Relaxed point defects in Zn2GaS3I (Pnma)

Each is one defect in a periodic cell, named by the atoms that it adds and removes. Nearby atoms may have rearranged, and its site needn't be the most stable one. Unless it was free, the lattice is the bulk crystal's, which may come from another functional.

P in place of one S atom (Ga8I8PS23Zn16, charge -1), relaxed in r2SCAN:
56
Lattice="6.3781 -8.1039 0 -6.3781 -8.1039 0 0 0 -12.8329" pbc="T T T"
Zn 1.191 -12.288 -11.815
Zn -5.195 -7.969 -11.818
Zn 1.192 -8.032 -11.821
Zn 1.195 -4.135 -11.824
S -1.154 -12.19 -11.517
S -1.097 -8.054 -11.502
S 5.218 -8.073 -11.519
S -1.091 -4.105 -11.506
I -4.044 -10.131 -10.869
I 2.34 -10.129 -10.868
P -4.267 -6.079 -10.844
Ga -1.928 -6.078 -10.785
S 2.137 -6.082 -10.778
Ga 4.56 -6.079 -10.762
Ga 1.411 -14.181 -8.618
S -1.06 -14.179 -8.472
S -1.049 -6.084 -8.467
Ga 1.346 -6.079 -8.495
I -0.855 -10.133 -8.404
I -0.85 -2.036 -8.405
S 2.058 -8.064 -7.752
S 2.037 -12.205 -7.713
S -4.337 -8.054 -7.717
S 2.049 -4.091 -7.749
Zn -2.016 -12.24 -7.439
Zn -2.033 -8.03 -7.435
Zn 4.373 -8.02 -7.442
Zn -2.037 -4.142 -7.435
Zn 2.013 -12.088 -5.405
Zn -4.35 -8.166 -5.408
Zn 2.019 -8.169 -5.416
Zn 2.022 -3.981 -5.413
S -2.042 -12.109 -5.093
S 4.332 -8.152 -5.093
S -2.033 -8.144 -5.08
S -2.044 -4.015 -5.081
I 0.875 -14.183 -4.391
S 1.066 -10.119 -4.376
I 0.849 -6.074 -4.419
S 1.066 -2.031 -4.382
Ga -1.353 -10.126 -4.338
Ga -1.354 -2.032 -4.343
Ga -4.555 -10.149 -2.083
S -2.132 -10.132 -2.053
Ga 1.822 -10.117 -2.074
S 4.246 -10.134 -2.058
I -2.334 -6.08 -1.98
I 4.061 -6.084 -2.011
S -5.245 -8.174 -1.35
S 1.129 -12.091 -1.344
S 1.154 -8.124 -1.346
S 1.153 -4.035 -1.348
Zn -1.172 -12.081 -1.008
Zn -1.161 -8.179 -0.988
Zn 5.21 -8.185 -1.012
Zn -1.16 -3.98 -0.991

P in place of one S atom (Ga8I8PS23Zn16, charge +1), relaxed in r2SCAN:
56
Lattice="6.3781 -8.1039 0 -6.3781 -8.1039 0 0 0 -12.8329" pbc="T T T"
Zn 1.162 -4.17 -11.856
Zn 1.18 -12.208 -11.823
Zn -5.227 -7.99 -11.82
Zn 1.276 -8.029 -11.757
S -1.143 -12.174 -11.566
S 5.226 -8.04 -11.51
S -1.129 -4.13 -11.494
P -1.028 -8.157 -11.307
I 2.455 -10.156 -10.876
I -4.155 -10.136 -10.856
S 2.163 -6.046 -10.756
Ga 4.545 -6.046 -10.814
Ga -1.845 -6.072 -10.657
S -4.262 -6.044 -10.745
I -0.954 -9.546 -9.2
S -1.043 -14.207 -8.522
Ga 1.366 -14.101 -8.474
Ga 1.342 -6.019 -8.482
S -1.077 -5.881 -8.39
I -0.827 -1.988 -8.405
S 2.093 -4.031 -7.753
S 1.911 -12.071 -7.716
S -4.313 -7.979 -7.737
S 2.029 -8.011 -7.732
Zn 4.343 -8.047 -7.428
Zn -2.019 -7.819 -7.45
Zn -2.129 -3.958 -7.387
Zn -2.104 -12.591 -7.342
Zn 1.996 -12.095 -5.368
Zn -4.341 -8.167 -5.401
Zn 2.03 -8.139 -5.383
Zn 2.035 -3.957 -5.391
S -2.004 -8.185 -5.159
S -1.991 -12.119 -5.127
S 4.341 -8.138 -5.089
S -2.068 -4.017 -5.061
I 0.903 -14.199 -4.352
Ga -1.29 -10.135 -4.359
I 0.838 -6.047 -4.415
S 1.064 -2.024 -4.376
S 1.088 -10.117 -4.343
Ga -1.369 -2.028 -4.336
Ga -4.59 -10.176 -2.076
S -2.149 -10.25 -2.115
Ga 1.839 -10.16 -2.036
S 4.243 -10.186 -2.039
I 4.012 -6.151 -2.004
I -2.32 -6.282 -1.734
S 1.124 -4.071 -1.354
S 1.177 -12.165 -1.33
S -5.252 -8.188 -1.326
S 1.105 -8.189 -1.274
Zn -1.14 -12.188 -1.075
Zn 5.196 -8.234 -1.011
Zn -1.177 -4.04 -1.003
Zn -1.165 -8.5 -0.926

P in place of one S atom (Ga8I8PS23Zn16, atomic moments summing to 0.5 μB), loosely relaxed in r2SCAN:
56
Lattice="6.3781 -8.1039 0 -6.3781 -8.1039 0 0 0 -12.8329" pbc="T T T"
Zn 1.156 -12.213 -11.818
Zn -5.224 -8.009 -11.818
Zn 1.191 -4.152 -11.826
Zn 1.177 -8.113 -11.731
S -1.157 -12.19 -11.515
P -1.14 -8.108 -11.544
S 5.229 -8.059 -11.502
S -1.116 -4.13 -11.497
I 2.428 -10.181 -10.837
I -4.051 -10.113 -10.845
S -4.299 -6.055 -10.768
S 2.138 -6.096 -10.771
Ga 4.543 -6.073 -10.756
Ga -1.859 -6.104 -10.727
S -1.067 -14.164 -8.472
Ga 1.347 -14.155 -8.485
I -0.876 -10.074 -8.495
Ga 1.358 -6.062 -8.484
S -1.057 -6.042 -8.426
I -0.834 -2.01 -8.399
S 2.03 -12.168 -7.729
S -4.326 -8.033 -7.738
S 2.051 -8.05 -7.741
S 2.035 -4.067 -7.75
Zn -2.028 -12.189 -7.492
Zn -2.01 -7.988 -7.419
Zn 4.363 -8.022 -7.425
Zn -2.027 -4.094 -7.42
Zn 2.017 -12.076 -5.395
Zn -4.349 -8.167 -5.401
Zn 2.028 -8.163 -5.4
Zn 2.039 -3.968 -5.409
S -2.013 -12.107 -5.158
S -2.033 -8.134 -5.089
S 4.337 -8.131 -5.08
S -2.049 -4.008 -5.078
I 0.878 -14.177 -4.403
Ga -1.347 -10.13 -4.379
S 1.065 -10.116 -4.354
I 0.877 -6.059 -4.414
S 1.056 -2.02 -4.369
Ga -1.368 -2.02 -4.339
S -2.145 -10.196 -2.115
Ga -4.562 -10.139 -2.087
Ga 1.816 -10.12 -2.051
S 4.241 -10.132 -2.043
I -2.311 -6.108 -1.98
I 4.028 -6.095 -1.995
S 1.146 -12.121 -1.328
S -5.235 -8.151 -1.331
S 1.106 -8.15 -1.281
S 1.14 -4.017 -1.331
Zn -1.163 -12.111 -1.022
Zn -1.238 -8.297 -1.037
Zn 5.208 -8.182 -1.01
Zn -1.171 -3.987 -1.002
